Relaxed surfaces of CdPbTeO6 (P312)

Miller indices refer to the conventional cell with roughly a = 5.4 Å, c = 4.8 Å. A slab's termination, or an adsorbate's site, needn't be the most stable one. Unless it was free, the lattice is the bulk crystal's, which may come from another functional.

A (2-1-12) slab (6 Cd, 36 O, 6 Pb and 6 Te atoms), relaxed in r2SCAN+rVV10:
54
Lattice="7.1777 0 0 0 9.3652 0 0 0 25.9472" pbc="T T F"
O 6.422 9.209 7.293
O 1.652 1.71 8.069
O 1.355 7.692 8.221
Pb 6.883 1.62 8.503
Cd 2.941 9.359 8.55
O 4.777 7.759 8.668
Te 6.772 7.966 8.671
O 4.7 1.776 8.792
O 4.294 4.512 8.901
O 6.71 6.344 9.706
O 6.569 3.228 9.927
O 6.814 9.296 10
Pb 4.547 6.214 10.123
Te 4.619 3.137 10.177
O 2.67 3.044 10.466
Cd 1.014 4.703 10.46
O 2.457 6.409 10.706
O 2.456 9.174 10.759
O 4.774 4.544 11.527
O 4.721 1.776 11.567
O 4.531 7.669 11.771
Pb 2.608 1.563 12.013
Te 2.622 7.765 12.078
Cd 6.131 9.352 12.194
O 0.696 7.733 12.36
O 0.487 1.75 12.466
O 0.363 4.54 12.605
O 2.841 9.223 13.342
O 2.717 6.433 13.481
O 2.508 3.051 13.587
Cd 4.251 4.669 13.754
Te 0.582 3.082 13.869
Pb 0.596 6.245 13.934
O 5.85 2.986 14.176
O 5.661 6.459 14.38
O 5.607 9.226 14.42
O 0.747 1.726 15.241
O 0.748 4.491 15.188
Cd 2.19 0.021 15.487
O 0.533 7.727 15.482
Pb 5.834 1.531 15.825
Te 5.762 7.82 15.77
O 3.568 4.613 15.947
O 3.812 7.911 16.02
O 3.672 1.661 16.242
O 6.088 9.194 17.047
O 5.681 6.458 17.156
O 5.604 3.076 17.279
Te 3.609 3.283 17.277
Cd 0.262 4.676 17.397
Pb 3.498 6.303 17.444
O 1.849 3.009 17.726
O 1.551 6.393 17.878
O 3.959 4.527 18.655

A (11-22) slab (6 Cd, 36 O, 6 Pb and 6 Te atoms), relaxed in r2SCAN+rVV10:
54
Lattice="7.1777 0 0 0 9.3652 0 0 0 23.9563" pbc="T T F"
O 5.684 0.009 7.118
O 5.308 2.553 7.245
O 5 6.563 7.423
O 1.115 6.225 7.492
O 1.028 0.13 7.599
O 0.85 2.878 7.591
Pb 6.906 7.62 7.614
Te 6.847 1.5 7.744
Cd 3.476 9.353 7.848
O 3.362 4.87 8.911
Cd 1.068 4.676 9.046
O 3.183 7.634 9.117
O 3.126 1.672 9.172
Pb 4.669 3.19 9.173
Te 4.614 6.32 9.26
O 6.236 1.533 9.523
O 5.938 4.886 9.52
O 5.965 7.683 9.603
O 1.373 0.195 10.732
O 1.331 3.003 10.734
O 1.038 6.384 11.037
Te 2.662 1.61 11.067
O 4.057 2.943 11.248
O 4.143 6.299 11.153
Pb 2.627 7.838 11.206
Cd 6.247 9.321 11.202
O 3.932 0.18 11.39
O 6.449 4.863 12.566
Pb 0.577 3.155 12.75
O 6.324 7.626 12.708
O 6.238 1.616 12.804
Cd 4.135 4.639 12.754
O 2.166 1.701 12.919
Te 0.541 6.292 12.89
O 1.831 4.878 13.225
O 1.872 7.685 13.222
O 4.444 0.203 14.436
O 4.416 3.001 14.353
O 4.145 6.216 14.433
Te 5.767 1.638 14.696
O 0.021 2.952 14.839
O 0.078 6.354 14.784
Pb 5.712 7.873 14.783
Cd 2.135 9.358 14.911
O 7.02 0.187 15.045
Cd 6.906 4.67 16.108
Te 3.534 6.182 16.212
Pb 3.475 2.938 16.342
O 2.176 4.812 16.358
O 2.354 7.56 16.365
O 2.089 1.543 16.465
O 5.381 1.881 16.533
O 5.073 7.236 16.711
O 4.697 4.692 16.838

A (2-1-12) slab (9 Cd, 54 O, 9 Pb and 9 Te atoms), relaxed in r2SCAN+rVV10 with the first 29 atoms held:
81
Lattice="7.1777 0 0 0 9.3652 0 0 0 31.2812" pbc="T T F"
O 0.437 4.537 12.544
O 2.767 9.219 13.403
O 2.699 6.441 13.463
O 2.508 3.07 13.629
Te 0.584 3.122 13.863
Cd 4.172 4.683 13.863
Pb 0.584 6.243 13.863
O 5.836 3.07 14.097
O 5.646 6.441 14.263
O 5.578 9.219 14.322
O 0.662 1.759 15.241
O 0.73 4.537 15.181
O 0.472 7.752 15.407
Cd 2.136 0 15.641
Pb 5.725 1.561 15.641
Te 5.725 7.804 15.641
O 3.8 7.752 15.875
O 3.61 1.759 16.041
O 3.542 4.537 16.1
O 5.803 6.441 17.019
O 5.871 9.219 16.959
O 5.613 3.07 17.185
Te 3.688 3.122 17.419
Cd 0.099 4.683 17.419
Pb 3.688 6.243 17.419
O 1.763 3.07 17.653
O 1.573 6.441 17.819
O 1.505 9.219 17.878
O 3.835 4.537 18.737
O 6.407 9.226 7.275
O 1.631 1.755 8.063
O 1.359 7.724 8.199
Pb 6.86 1.645 8.486
Cd 2.92 0.039 8.57
Te 6.772 7.979 8.647
O 4.787 7.773 8.688
O 4.687 1.793 8.814
O 4.279 4.532 8.932
O 6.732 6.355 9.688
O 6.566 3.245 9.932
O 6.837 9.317 9.968
Te 4.62 3.159 10.206
Pb 4.574 6.231 10.157
Cd 1.062 4.711 10.399
O 2.677 3.038 10.497
O 2.475 6.451 10.694
O 2.463 9.217 10.782
O 4.735 1.786 11.591
O 4.768 4.559 11.562
O 4.532 7.715 11.785
Cd 6.172 0.011 12.12
Pb 2.632 1.573 12.072
Te 2.622 7.795 12.082
O 0.687 7.738 12.313
O 0.503 1.774 12.478
O 3.769 1.774 18.803
O 3.585 7.738 18.968
Cd 5.277 0.011 19.161
Pb 1.64 1.573 19.21
Te 1.649 7.795 19.199
O 6.917 7.715 19.497
O 6.714 1.786 19.691
O 6.682 4.559 19.719
O 1.808 9.217 20.499
O 1.796 6.451 20.588
O 1.594 3.038 20.784
Cd 3.21 4.711 20.882
Te 6.829 3.159 21.075
Pb 6.875 6.231 21.124
O 4.883 3.245 21.349
O 4.613 9.317 21.313
O 4.717 6.355 21.593
O 7.17 4.532 22.35
O 6.762 1.793 22.467
O 6.662 7.773 22.593
Te 4.678 7.979 22.634
Cd 1.352 0.039 22.711
Pb 4.589 1.645 22.795
O 2.913 7.724 23.082
O 2.641 1.755 23.218
O 5.042 9.226 24.006
